Relaxed point defects in AgCu2PSe4 (I-42m)

Each is one defect in a periodic cell, named by the atoms that it adds and removes. Nearby atoms may have rearranged, and its site needn't be the most stable one. Unless it was free, the lattice is the bulk crystal's, which may come from another functional.

Ag in place of one Se atom (Ag7Cu12P6Se23, charge -3), loosely relaxed in r2SCAN:
48
Lattice="-8.6852 2.8951 -5.1923 -2.8951 8.6852 5.1923 2.8951 8.6852 -5.1923" pbc="T T T"
Se -4.238 10.359 -8.832
Cu -5.779 8.985 -7.631
Ag -5.128 12.517 -7.454
Se -4.44 7.212 -6.662
Se -1.352 10.299 -6.626
Se -7.07 16.008 -6.573
Se -7.095 10.357 -6.181
Ag -3.405 13.593 -5.71
P -5.704 5.836 -5.36
Ag -8.67 3.052 -5.195
P -0.122 11.64 -5.242
Ag -2.878 8.716 -5.108
P -5.734 17.235 -5.129
P -5.572 11.662 -4.976
Ag -8.482 14.589 -4.908
Se -4.302 4.577 -4.135
Se -4.303 15.801 -4.052
Se -6.933 7.225 -4.046
Se 1.291 10.384 -3.85
Se -1.465 12.903 -3.878
Se -1.201 7.242 -3.664
Se -4.394 10.221 -3.568
Se -6.963 12.815 -3.6
Cu -8.756 6.243 -3.066
Cu -5.509 3.15 -2.726
Cu -2.957 5.981 -2.66
Cu -2.949 17.262 -2.685
Cu -8.672 11.432 -2.611
Cu -0.089 14.403 -2.598
Cu -5.68 14.563 -2.561
Cu -5.601 8.481 -2.446
Cu -2.802 11.569 -2.367
Cu 0.126 8.833 -2.343
Se -1.717 4.153 -1.494
Se -9.89 13.201 -1.495
Se -7.393 9.776 -1.428
Se -1.579 15.807 -1.292
Se -4.558 6.822 -1.16
Se -4.137 13.255 -1.222
Se -1.416 10.149 -1.077
P -2.972 8.617 -0.116
Ag -5.738 11.335 -0.137
Ag -0.278 5.677 0.065
P -2.86 14.582 0.119
Se -1.711 7.391 1.401
Se -4.164 9.932 1.39
Se -1.574 13.36 1.511
Cu -2.875 11.591 2.561

Ag in place of one Se atom (Ag7Cu12P6Se23, charge -2, atomic moments summing to 0.7 μB), loosely relaxed in r2SCAN:
48
Lattice="-8.6852 2.8951 -5.1923 -2.8951 8.6852 5.1923 2.8951 8.6852 -5.1923" pbc="T T T"
Ag -5.814 11.599 -10.297
Se -4.229 10.354 -8.696
Cu -5.862 8.967 -7.657
Ag -5.11 12.465 -7.263
Se -4.467 7.189 -6.711
Se -1.342 10.311 -6.656
Se -7.063 15.931 -6.627
Se -7.283 10.223 -6.196
Ag -3.267 13.893 -5.923
P -5.683 5.864 -5.312
Ag -2.934 8.721 -5.201
P -5.823 17.181 -5.083
P -5.806 11.581 -5.027
Ag -8.543 14.443 -5.039
Se -4.291 15.772 -4.112
Se -4.275 4.66 -4.018
Se -1.44 12.904 -4.034
Se -6.822 7.233 -3.9
Se -1.171 7.236 -3.825
Se 1.33 10.393 -3.817
Se -4.465 10.269 -3.693
Se -7.075 12.776 -3.57
Cu -8.605 6.133 -2.979
Cu -5.543 3.242 -2.668
Cu -2.976 17.245 -2.68
Cu -2.808 6.017 -2.619
Cu -0.075 14.312 -2.608
Cu -5.7 14.534 -2.631
Cu -2.837 11.618 -2.529
Cu 0.155 8.779 -2.439
Cu -8.754 11.476 -2.447
Cu -5.611 8.684 -2.347
Se -1.674 4.174 -1.45
Se -1.568 15.76 -1.351
Se -7.459 9.795 -1.325
Se -1.548 10.034 -1.251
Se -9.973 13.238 -1.346
Se -4.158 13.216 -1.29
Se -4.177 7.26 -1.145
P -2.971 2.895 -0.075
Ag -5.781 11.403 -0.099
P -2.856 14.525 0.036
P -2.871 8.675 0.051
Ag -0.223 5.553 0.184
Se -4.167 9.948 1.411
Se -1.544 13.302 1.408
Se -1.676 7.379 1.477
Cu -2.852 11.63 2.551

Ag in place of one Se atom (Ag7Cu12P6Se23, charge -4, atomic moments summing to 0.7 μB), loosely relaxed in r2SCAN:
48
Lattice="-8.6852 2.8951 -5.1923 -2.8951 8.6852 5.1923 2.8951 8.6852 -5.1923" pbc="T T T"
Se -4.284 10.38 -8.808
Cu -5.802 9.007 -7.593
Ag -5.154 12.476 -7.386
Se -4.444 7.214 -6.677
Se -1.428 10.279 -6.722
Se -7.068 16.036 -6.612
Se -7.1 10.295 -6.065
Ag -3.392 13.567 -5.694
P -5.701 5.831 -5.376
P -0.118 11.57 -5.262
Ag -2.881 8.739 -5.139
P -5.747 17.234 -5.131
P -5.559 11.663 -4.952
Ag -8.437 14.585 -4.948
Se -4.29 4.581 -4.15
Se -6.924 7.237 -4.082
Se -4.3 15.787 -4.085
Se -1.456 12.893 -3.885
Se -1.189 7.275 -3.672
Se 1.384 10.356 -3.656
Se -6.957 12.823 -3.582
Se -4.385 10.217 -3.55
Cu -8.66 6.223 -3.001
Cu -5.544 3.184 -2.772
Cu -2.956 6.013 -2.691
Cu -2.98 17.291 -2.723
Cu -8.68 11.442 -2.609
Cu -0.104 14.439 -2.612
Cu -5.666 14.577 -2.563
Cu -5.617 8.476 -2.445
Cu -2.791 11.575 -2.362
Cu 0.174 8.779 -2.257
Se -1.748 4.159 -1.563
Se -9.914 13.203 -1.497
Se -7.391 9.785 -1.431
Se -1.603 15.838 -1.315
Se -4.581 6.797 -1.183
Se -4.135 13.263 -1.214
Se -1.402 10.147 -1.072
P -2.965 8.625 -0.137
Ag -5.729 11.315 -0.124
Ag -0.032 0.177 0.005
Ag -0.356 5.585 0.076
P -2.858 14.609 0.112
Se -1.7 7.393 1.378
Se -4.136 9.932 1.392
Se -1.541 13.387 1.474
Cu -2.852 11.637 2.532

Cu in place of one Se atom (Ag6Cu13P6Se23, charge +1), relaxed in r2SCAN:
48
Lattice="-8.6852 2.8951 -5.1923 -2.8951 8.6852 5.1923 2.8951 8.6852 -5.1923" pbc="T T T"
Cu -5.809 8.725 -7.766
Cu -4.538 12.816 -6.792
Se -4.525 7.038 -6.575
Se -1.301 10.241 -6.496
Se -7.066 10.273 -6.473
Se -7.118 16.066 -6.495
P -5.704 11.669 -5.282
P -5.801 5.765 -5.224
Ag -2.974 8.635 -5.157
Ag 2.872 8.672 -5.162
Ag -8.675 8.615 -5.096
Ag -8.723 14.418 -5.109
Se -4.508 10.341 -3.871
Se -7.023 12.853 -3.851
Se -1.341 12.861 -3.878
Se -4.503 16.043 -3.909
Se -4.475 4.588 -3.786
Se -6.995 7.062 -3.754
Se -1.248 7.118 -3.832
Se 1.254 10.294 -3.794
Se -7.064 18.667 -3.786
Cu -5.537 2.799 -2.796
Cu -8.8 6.009 -2.794
Cu -2.814 5.867 -2.568
Cu -5.74 8.758 -2.574
Cu -8.682 11.587 -2.643
Cu -2.901 11.562 -2.592
Cu -0.028 14.427 -2.609
Cu -5.764 14.467 -2.611
Cu -2.938 17.329 -2.609
Cu 0.044 8.66 -2.502
Se -1.603 4.173 -1.361
Se -4.186 7.414 -1.363
Se -7.407 9.987 -1.367
Se -9.987 13.15 -1.36
Se -4.177 13.183 -1.355
Se -1.62 9.96 -1.335
Se -1.607 15.751 -1.35
Ag -5.827 5.726 -0.092
P -2.901 2.914 -0.009
P -8.673 8.698 -0.015
P -2.909 8.698 0.02
Ag -5.811 11.603 0.032
P -2.9 14.483 0.006
Se -1.646 7.394 1.36
Se -4.196 9.96 1.382
Se -1.621 13.217 1.365
Cu -2.877 11.572 2.585

Cu in place of one Se atom (Ag6Cu13P6Se23, charge -1), loosely relaxed in r2SCAN:
48
Lattice="-8.6852 2.8951 -5.1923 -2.8951 8.6852 5.1923 2.8951 8.6852 -5.1923" pbc="T T T"
Cu -5.823 8.726 -7.729
Cu -5.61 12.212 -7.065
Se -1.537 10.458 -6.761
Se -7.039 16.052 -6.67
Se -4.385 7.144 -6.571
Se -7.06 10.109 -6.206
Ag -3.706 13.647 -5.851
P -0.148 11.57 -5.309
P -5.718 5.91 -5.249
Ag -2.74 8.722 -5.172
Ag -8.516 14.439 -5.155
P -5.79 17.304 -5.209
P -5.677 11.523 -4.975
Se -1.525 12.99 -4.152
Se -4.419 15.915 -4.085
Se -4.486 4.658 -3.858
Se -6.894 7.281 -3.844
Se -1.078 7.226 -3.744
Se -4.366 10.271 -3.653
Se -7.004 12.797 -3.652
Se -6.997 18.607 -3.745
Se 1.76 10.214 -3.628
Cu -6.074 3.276 -2.714
Cu -2.868 6.061 -2.672
Cu -0.11 14.404 -2.738
Cu -8.311 5.913 -2.63
Cu -2.716 11.652 -2.55
Cu -5.665 14.5 -2.589
Cu -3.086 17.387 -2.643
Cu -8.744 11.585 -2.491
Cu -5.66 8.758 -2.365
Cu 0.409 8.765 -2.356
Se -1.77 4.221 -1.495
Se -9.963 13.335 -1.399
Se -1.604 15.824 -1.405
Se -7.411 9.996 -1.282
Se -1.484 9.966 -1.332
Se -4.097 13.215 -1.288
Se -4.179 7.356 -1.154
P -2.862 8.718 0.021
Ag -11.398 11.481 -0.034
P -2.826 14.564 0.023
Ag -5.751 11.614 0.078
Ag -0.268 5.509 0.153
Se -1.555 13.223 1.325
Se -1.612 7.426 1.399
Se -4.162 9.959 1.417
Cu -2.953 11.681 2.567

Cu in place of one Se atom (Ag6Cu13P6Se23, charge -3), loosely relaxed in r2SCAN:
48
Lattice="-8.6852 2.8951 -5.1923 -2.8951 8.6852 5.1923 2.8951 8.6852 -5.1923" pbc="T T T"
Se -4.313 10.32 -8.535
Cu -6.032 9.039 -7.547
Cu -5.367 11.991 -7.166
Se -1.397 10.365 -6.84
Se -7.001 15.938 -6.829
Se -4.537 7.211 -6.691
Se -7.376 10.03 -5.868
Ag -3.622 13.719 -5.919
P -5.693 5.845 -5.28
Ag -2.849 8.756 -5.303
P -5.897 17.266 -5.273
Ag -8.53 14.531 -5.18
Ag 2.723 8.497 -5.072
P -5.831 11.549 -5.069
Se -1.526 12.943 -4.27
Se -4.386 15.84 -4.264
Se -4.312 4.648 -3.937
Se -1.128 7.26 -3.859
Se -6.798 7.148 -3.763
Se -4.418 10.314 -3.754
Se -7.071 12.876 -3.649
Se 1.625 10.139 -3.371
Cu -5.757 3.325 -2.689
Cu -8.27 5.768 -2.673
Cu -2.775 6.028 -2.654
Cu -5.713 14.619 -2.67
Cu -2.766 11.67 -2.627
Cu -8.752 11.621 -2.494
Cu -5.587 8.769 -2.407
Cu 0.28 8.556 -2.265
Se -1.673 4.225 -1.474
Se -1.591 15.727 -1.493
Se -7.446 9.886 -1.437
Se -4.163 13.235 -1.352
Se -1.515 10.01 -1.345
Se -10.031 13.222 -1.259
Se -4.128 7.365 -1.191
P -2.969 2.811 -0.164
Ag -5.83 11.48 -0.106
P -2.875 8.771 -0.001
P -2.859 14.54 -0.03
Ag -0.422 5.255 0.545
Se -1.69 7.495 1.437
Se -4.187 10.023 1.359
Se -1.54 13.314 1.351
Cu -2.948 5.61 2.329
Cu -5.905 8.597 2.396
Cu -2.839 11.655 2.561

Cu in place of one Se atom (Ag6Cu13P6Se23, charge -2, atomic moments summing to 0.8 μB), relaxed in r2SCAN:
48
Lattice="-8.6852 2.8951 -5.1923 -2.8951 8.6852 5.1923 2.8951 8.6852 -5.1923" pbc="T T T"
Se -4.292 10.28 -8.697
Cu -5.992 9.071 -7.612
Cu -5.42 11.942 -7.194
Se -1.441 10.374 -6.815
Se -6.998 15.896 -6.776
Se -4.528 7.218 -6.666
Se -7.315 10.097 -5.945
Ag -3.72 13.633 -5.862
P -5.703 5.878 -5.272
Ag -2.838 8.718 -5.265
P -0.113 11.512 -5.333
P -5.869 17.231 -5.255
Ag -8.593 14.518 -5.159
P -5.783 11.566 -5.035
Se -1.523 12.946 -4.219
Se -4.392 15.845 -4.199
Se -4.35 4.669 -3.917
Se -6.843 7.172 -3.773
Se -1.129 7.252 -3.826
Se -4.415 10.298 -3.728
Se -7.044 12.885 -3.657
Se 1.649 10.125 -3.547
Cu -5.833 3.316 -2.711
Cu -8.296 5.731 -2.7
Cu -2.805 6.046 -2.635
Cu -2.787 11.673 -2.596
Cu -5.708 14.605 -2.607
Cu -8.696 11.603 -2.496
Cu -5.591 8.74 -2.401
Cu 0.314 8.627 -2.329
Se -1.706 4.206 -1.455
Se -1.61 15.706 -1.503
Se -7.44 9.883 -1.383
Se -1.525 9.998 -1.345
Se -4.166 13.223 -1.31
Se -9.98 13.26 -1.328
Se -4.149 7.348 -1.149
Ag -0.054 17.231 -0.088
P -2.869 8.752 0.014
Ag -5.834 11.495 -0.049
P -2.86 14.545 -0.011
Ag -0.404 5.332 0.475
Se -4.163 10.02 1.379
Se -1.54 13.32 1.363
Se -1.662 7.483 1.453
Cu -2.905 5.589 2.362
Cu -5.907 8.631 2.435
Cu -2.862 11.684 2.573

Cu in place of one P atom (Ag6Cu13P5Se24, charge -4), loosely relaxed in r2SCAN:
48
Lattice="-8.6852 2.8951 -5.1923 -2.8951 8.6852 5.1923 2.8951 8.6852 -5.1923" pbc="T T T"
Ag -5.843 11.545 -10.191
Cu -5.884 8.706 -7.841
Se -4.499 12.853 -6.68
Se -7.124 10.27 -6.639
Se -1.302 10.29 -6.635
Se -7.075 16.042 -6.567
Se -4.549 7.152 -6.542
Ag -3.011 14.347 -5.289
P -5.814 5.882 -5.194
Cu -5.809 11.572 -5.199
P -0.057 11.608 -5.203
P -5.784 17.341 -5.185
Ag -2.986 8.852 -5.148
Ag -8.526 14.417 -5.068
Se -4.458 4.545 -3.971
Se -1.337 7.117 -3.967
Se -7.033 7.179 -3.822
Se 1.225 10.366 -3.785
Se -1.332 12.86 -3.803
Se -4.521 16.025 -3.824
Se -7.029 18.615 -3.77
Se -4.467 10.296 -3.715
Se -7.104 12.844 -3.687
Cu -5.754 2.984 -2.66
Cu -2.878 5.82 -2.656
Cu 0.028 8.606 -2.682
Cu -8.611 5.797 -2.643
Cu 0.012 14.449 -2.599
Cu -5.878 14.468 -2.557
Cu -2.899 17.319 -2.606
Cu -5.646 8.688 -2.493
Cu -2.843 11.454 -2.512
Cu -8.747 11.679 -2.516
Se -4.157 13.188 -1.469
Se -1.621 4.23 -1.367
Se -7.434 9.936 -1.415
Se -1.496 9.912 -1.272
Se -1.569 15.758 -1.321
Se -4.157 7.297 -1.244
Se -10.082 13.22 -1.239
Ag 0.028 5.842 -0.145
Ag -5.742 11.518 -0.14
P -2.844 8.661 0.012
P -2.927 14.457 -0.027
Se -1.634 13.152 1.269
Se -1.592 7.405 1.414
Se -4.189 9.955 1.363
Cu -2.922 11.598 2.59

Cu in place of one P atom (Ag6Cu13P5Se24, charge -3, atomic moments summing to 0.8 μB), loosely relaxed in r2SCAN:
48
Lattice="-8.6852 2.8951 -5.1923 -2.8951 8.6852 5.1923 2.8951 8.6852 -5.1923" pbc="T T T"
Ag -5.839 11.558 -10.223
Cu -5.877 8.695 -7.846
Se -4.495 12.87 -6.677
Se -4.536 7.148 -6.553
Se -7.145 10.241 -6.638
Se -1.313 10.309 -6.608
Se -7.075 16.029 -6.563
Ag -3.007 14.367 -5.289
P -5.799 5.867 -5.199
Cu -5.803 11.544 -5.214
P -0.045 11.595 -5.196
P -5.805 17.339 -5.18
Ag -3.003 8.845 -5.143
Ag -8.533 14.389 -5.073
Se -4.447 4.538 -3.972
Se -1.339 7.11 -3.941
Se -7.019 7.18 -3.854
Se 1.246 10.373 -3.78
Se -1.325 12.864 -3.83
Se -4.526 16.042 -3.834
Se -7.031 18.63 -3.775
Se -4.499 10.322 -3.689
Se -7.064 12.816 -3.684
Cu -5.757 2.997 -2.663
Cu -8.582 5.821 -2.651
Cu 0.029 8.62 -2.674
Cu -2.887 5.811 -2.637
Cu 0.012 14.438 -2.595
Cu -5.868 14.466 -2.555
Cu -2.919 17.336 -2.59
Cu -5.659 8.689 -2.498
Cu -2.842 11.475 -2.529
Cu -8.728 11.667 -2.519
Se -1.631 4.205 -1.357
Se -7.445 9.915 -1.401
Se -4.144 13.202 -1.447
Se -4.159 7.311 -1.254
Se -1.512 9.918 -1.288
Se -10.057 13.215 -1.263
Se -1.578 15.76 -1.33
Ag -0.005 5.839 -0.128
Ag -5.743 11.51 -0.14
P -2.859 8.666 0.02
P -2.922 14.473 -0.021
Se -1.63 13.152 1.268
Se -1.605 7.407 1.411
Se -4.189 9.956 1.368
Cu -2.916 11.601 2.596

P in place of one Se atom (Ag6Cu12P7Se23, charge -1), relaxed in r2SCAN:
48
Lattice="-8.6852 2.8951 -5.1923 -2.8951 8.6852 5.1923 2.8951 8.6852 -5.1923" pbc="T T T"
Ag -5.79 11.576 -10.341
Cu -5.795 8.711 -7.801
Cu -5.729 14.364 -7.656
Cu -2.969 11.656 -7.65
Se -4.503 7.075 -6.558
Se -1.274 10.305 -6.582
P -4.52 12.838 -6.587
Se -7.055 16.077 -6.576
Se -7.076 10.287 -6.527
P -5.704 11.673 -5.293
Ag -3.056 14.307 -5.316
P -5.79 5.801 -5.19
Ag -8.672 8.684 -5.194
Ag -2.897 8.711 -5.199
Ag -8.667 14.458 -5.205
Se -4.527 10.317 -3.861
Se -7.049 12.859 -3.852
Se -4.503 16.095 -3.862
Se -4.52 4.509 -3.847
Se -7.078 7.044 -3.822
Se -1.278 7.077 -3.837
Se 1.296 10.338 -3.81
Se -1.275 12.879 -3.846
Se -7.026 18.68 -3.787
Cu -2.913 5.806 -2.599
Cu -5.769 8.67 -2.616
Cu 0.041 8.68 -2.601
Cu -8.674 11.58 -2.633
Cu -2.892 11.574 -2.634
Cu -5.775 14.472 -2.611
Se -1.604 4.187 -1.357
Se -7.399 9.957 -1.376
Se -1.614 9.952 -1.374
Se -9.962 13.179 -1.364
Se -4.171 13.182 -1.377
Se -1.601 15.764 -1.354
Se -4.218 7.366 -1.316
P -2.895 2.902 0.005
P -8.691 8.698 0.003
P -2.907 8.686 -0.012
Ag -5.804 11.575 -0.017
P -2.903 14.482 -0.007
Se -1.629 7.416 1.346
Se -1.613 13.203 1.333
Se -4.168 9.979 1.35
Cu -2.878 5.785 2.602
Cu -5.788 8.687 2.578
Cu -2.879 11.584 2.602

P in place of one Ag atom (Ag5Cu12P7Se24, charge +2), loosely relaxed in r2SCAN:
48
Lattice="-8.6852 2.8951 -5.1923 -2.8951 8.6852 5.1923 2.8951 8.6852 -5.1923" pbc="T T T"
Cu -5.884 8.803 -7.942
Se -4.562 7.164 -6.602
Se -1.262 10.316 -6.582
Se -4.508 12.898 -6.529
Se -7.064 16.077 -6.532
Se -7.098 10.269 -6.33
Ag -2.909 8.732 -5.256
P -5.829 5.809 -5.239
Ag -8.66 14.42 -5.215
P -5.753 11.642 -5.101
Ag -2.866 14.475 -5.147
P 2.065 7.82 -4.019
Se 1.35 10.355 -3.963
Se -4.498 4.554 -3.901
Se -7.025 18.741 -3.931
Se -7.036 7.097 -3.83
Se -1.338 7.067 -3.846
Se -4.462 10.337 -3.803
Se -7.049 12.901 -3.755
Se -1.24 12.903 -3.778
Se -4.465 16.129 -3.808
Cu 0.155 8.595 -2.735
Cu -5.783 2.949 -2.593
Cu -8.665 5.814 -2.618
Cu -2.948 5.814 -2.584
Cu -5.73 8.694 -2.622
Cu -2.832 11.575 -2.565
Cu -5.793 14.556 -2.562
Cu -8.706 11.677 -2.535
Se -1.611 4.194 -1.403
Se -1.521 9.905 -1.418
Se -7.384 9.962 -1.42
Se -4.179 13.194 -1.37
Se -4.185 7.407 -1.335
Se -10.041 13.101 -1.173
Se -1.501 15.837 -1.096
P -2.92 2.987 -0.054
P -8.594 8.67 -0.062
P -2.856 8.685 -0.007
Ag -5.815 11.53 0.016
P -2.965 14.417 0.048
Ag -0.128 5.703 0.137
Se -4.115 9.999 1.332
Se -1.601 7.457 1.4
Se -1.656 13.119 1.37
Cu -2.87 5.849 2.642
Cu -5.687 8.7 2.615
Cu -2.818 11.509 2.688

P in place of one Ag atom (Ag5Cu12P7Se24, charge +1, atomic moments summing to 0.7 μB), loosely relaxed in r2SCAN:
48
Lattice="-8.6852 2.8951 -5.1923 -2.8951 8.6852 5.1923 2.8951 8.6852 -5.1923" pbc="T T T"
Cu -5.84 8.81 -7.943
Se -4.544 7.168 -6.594
Se -1.275 10.334 -6.585
Se -4.496 12.887 -6.522
Se -7.041 16.05 -6.533
Se -7.091 10.291 -6.355
Ag -2.9 8.743 -5.251
P -5.826 5.817 -5.247
Ag -8.669 14.447 -5.2
P -5.747 11.647 -5.104
Ag -2.866 14.482 -5.147
P 2.047 7.815 -3.99
Se 1.366 10.338 -4.044
Se -7.044 18.746 -4.024
Se -4.532 4.538 -3.9
Se -1.356 7.053 -3.85
Se -7.046 7.084 -3.829
Se -4.459 10.343 -3.797
Se -7.046 12.906 -3.754
Se -1.259 12.94 -3.762
Se -4.426 16.109 -3.788
Cu 0.142 8.638 -2.76
Cu -5.812 2.913 -2.618
Cu -8.679 5.772 -2.63
Cu -2.972 5.794 -2.605
Cu -5.732 8.685 -2.628
Cu -2.826 11.579 -2.545
Cu -8.695 11.671 -2.527
Cu -5.783 14.553 -2.548
Se -1.63 4.209 -1.396
Se -7.379 9.941 -1.413
Se -1.516 9.917 -1.399
Se -4.174 13.193 -1.355
Se -4.174 7.409 -1.348
Se -10.035 13.11 -1.187
Se -1.488 15.841 -1.101
P -2.944 3.004 -0.034
P -8.58 8.639 -0.036
P -2.859 8.688 -0.007
Ag -5.828 11.534 0.007
Ag -0.108 5.718 0.114
P -2.954 14.42 0.058
Se -4.128 9.992 1.338
Se -1.597 7.459 1.397
Se -1.669 13.118 1.395
Cu -2.844 5.852 2.669
Cu -5.676 8.699 2.662
Cu -2.853 11.506 2.708

P in place of one Cu atom (Ag6Cu11P7Se24, charge +2), loosely relaxed in r2SCAN:
48
Lattice="-8.6852 2.8951 -5.1923 -2.8951 8.6852 5.1923 2.8951 8.6852 -5.1923" pbc="T T T"
Ag -5.703 11.603 -10.277
Cu -5.787 8.592 -7.797
P -5.971 14.648 -7.483
Se -7.37 16.374 -6.759
Se -7.017 10.244 -6.563
Se -4.519 7.021 -6.509
Se -4.238 12.552 -6.482
Se -1.184 10.18 -6.422
Ag -8.544 14.505 -5.302
P -5.804 5.693 -5.23
P -5.707 11.476 -5.177
Ag -2.934 8.613 -5.111
Ag -2.928 14.415 -5.144
Se -7.015 12.861 -3.908
Se -4.517 16.098 -3.858
Se -4.498 4.535 -3.816
Se -7.245 7.051 -3.797
Se -1.186 7.102 -3.797
Se -1.329 12.775 -3.786
Se -7.041 18.61 -3.77
Se -4.591 10.157 -3.746
Se 1.377 10.398 -3.734
Cu -5.531 2.718 -2.658
Cu -8.666 11.596 -2.694
Cu -2.879 5.893 -2.64
Cu -3.015 11.492 -2.569
Cu -5.76 14.476 -2.626
Cu -5.934 8.575 -2.498
Cu 0.089 8.71 -2.515
Se -1.616 4.204 -1.435
Se -1.602 9.982 -1.367
Se -9.985 13.143 -1.408
Se -4.147 13.226 -1.384
Se -4.212 7.373 -1.332
Se -7.427 10.025 -1.33
Se -1.598 15.878 -1.283
Ag -0.043 5.836 -0.054
P -2.912 8.726 -0.05
P -2.882 2.985 -0.041
P -8.666 8.745 0.017
Ag -5.773 11.637 -0.012
P -2.86 14.494 0.001
Se -1.644 7.449 1.291
Se -4.173 10.002 1.315
Se -1.566 13.15 1.284
Cu -3.243 6.013 2.307
Cu -5.756 8.69 2.526
Cu -2.868 11.59 2.557

One interstitial Cu atom (Ag16Cu33P16Se64, charge +1), relaxed in r2SCAN:
129
Lattice="0 -11.5803 -10.3846 -11.5803 0 -10.3846 11.5803 0 -10.3846" pbc="T T T"
Cu -2.88 -11.545 -28.53
Se 1.286 -10.297 -27.324
Ag 2.9 -8.697 -25.95
Ag -2.891 -8.674 -25.944
Se -1.275 -10.304 -24.62
Se 4.52 -10.299 -24.606
Se 1.31 -7.052 -24.613
Cu -5.783 -8.693 -23.369
Cu 0.09 -8.719 -23.442
Cu -2.886 -5.791 -23.359
Se -4.196 -10.042 -22.139
Se 1.615 -9.988 -22.116
Se 7.408 -9.955 -22.132
Se -1.618 -7.501 -22.149
Se 4.174 -7.403 -22.133
Se 1.597 -4.186 -22.112
Ag 5.761 -11.52 -20.764
P -2.889 -8.834 -20.776
P -8.666 -8.678 -20.77
P 2.887 -8.677 -20.782
Ag -5.75 -5.793 -20.759
Cu -2.892 -5.79 -20.771
Ag -0.045 -5.786 -20.751
Ag 5.785 -5.794 -20.755
P 2.889 -2.904 -20.768
Ag -11.545 -11.526 -20.748
Se -7.393 -9.982 -19.428
Se -1.589 -10.036 -19.396
Se 9.973 -9.951 -19.411
Se 4.157 -9.941 -19.401
Se -4.151 -7.495 -19.396
Se 1.598 -7.4 -19.429
Se 7.411 -7.401 -19.415
Se 4.173 -4.178 -19.413
Se -1.626 -4.075 -19.393
Se 1.623 -1.596 -19.425
Cu -8.676 -11.577 -18.161
Cu 0.007 -8.695 -18.176
Cu 5.796 -8.681 -18.184
Cu -2.888 -5.79 -18.187
Cu 2.904 -5.808 -18.19
Cu 5.791 -2.902 -18.175
Cu -5.863 -8.71 -18.109
Cu 0.088 -2.854 -18.1
Se -4.498 -10.304 -16.93
Se 1.289 -10.306 -16.937
Se 7.073 -10.281 -16.924
Se -7.087 -7.055 -16.932
Se -1.272 -7.072 -16.949
Se 4.517 -7.078 -16.931
Se 10.307 -7.071 -16.931
Se -4.506 -4.512 -16.95
Se 1.31 -4.526 -16.934
Se 7.076 -4.511 -16.931
Se -1.284 -1.279 -16.921
Se 4.517 -1.285 -16.937
Ag -2.891 -8.672 -15.571
Ag 2.901 -8.693 -15.563
P -5.788 -5.787 -15.581
P 0.009 -5.793 -15.583
P 5.794 -5.792 -15.583
Ag -8.684 -2.892 -15.561
Ag -2.896 -2.915 -15.566
Ag 2.9 -2.887 -15.566
Ag 8.69 -2.909 -15.556
P 0.015 -0.001 -15.584
Se -1.268 -10.283 -14.235
Se 4.518 -10.306 -14.22
Se -4.507 -7.068 -14.228
Se 1.284 -7.077 -14.229
Se 7.075 -7.067 -14.212
Se -7.06 -4.503 -14.226
Se -1.271 -4.516 -14.228
Se 4.497 -4.527 -14.227
Se 10.314 -4.511 -14.209
Se -4.507 -1.294 -14.234
Se 1.286 -1.282 -14.223
Se 7.077 -1.277 -14.232
Cu -2.901 -11.542 -13.014
Cu -5.788 -8.678 -12.982
Cu 0.004 -8.68 -12.971
Cu -8.675 -5.771 -12.968
Cu -2.891 -5.791 -12.988
Cu 2.896 -5.808 -12.974
Cu -11.572 -2.885 -12.972
Cu -5.781 -2.897 -12.975
Cu 0.009 -2.901 -12.989
Cu 5.719 -2.871 -13.044
Cu -2.879 -0.029 -13.011
Cu 2.901 -0.001 -12.994
Se 1.643 -9.946 -11.756
Se 7.427 -4.086 -11.766
Se -7.422 -1.639 -11.76
Se -1.605 -1.628 -11.752
Se 9.995 -1.54 -11.757
Se -1.605 -7.398 -11.742
Se 4.204 -7.4 -11.737
Se -4.172 -4.184 -11.742
Se 1.628 -4.181 -11.75
Se 4.186 -1.597 -11.733
P -2.889 -8.675 -10.391
Ag 0.017 -5.792 -10.368
P -2.888 -2.905 -10.392
P 2.911 -2.904 -10.397
P 8.687 -2.744 -10.392
Ag -5.819 -0.066 -10.365
Ag 0.027 -0.055 -10.375
Se 1.631 -7.406 -9.027
Se -1.607 -4.182 -9.034
Se 4.201 -4.181 -9.041
Se -4.17 -1.632 -9.027
Se 1.644 -1.638 -9.02
Se 7.387 -1.543 -9.015
Cu 0.007 -8.679 -7.791
Cu -2.889 -5.789 -7.785
Cu 2.895 -5.775 -7.805
Cu 0.005 -2.901 -7.805
Cu 5.793 -2.887 -7.792
Cu -2.899 -0.045 -7.76
Cu 2.901 -0.002 -7.792
Se 4.514 -1.28 -6.551
Se 1.286 -4.504 -6.549
Se -1.268 -1.305 -6.538
P 0.009 -5.788 -5.2
P -5.791 0.001 -5.199
P 0.005 -0.002 -5.196
P 5.798 0 -5.198
Se 1.286 -1.276 -3.834
Cu 2.9 0 -2.599
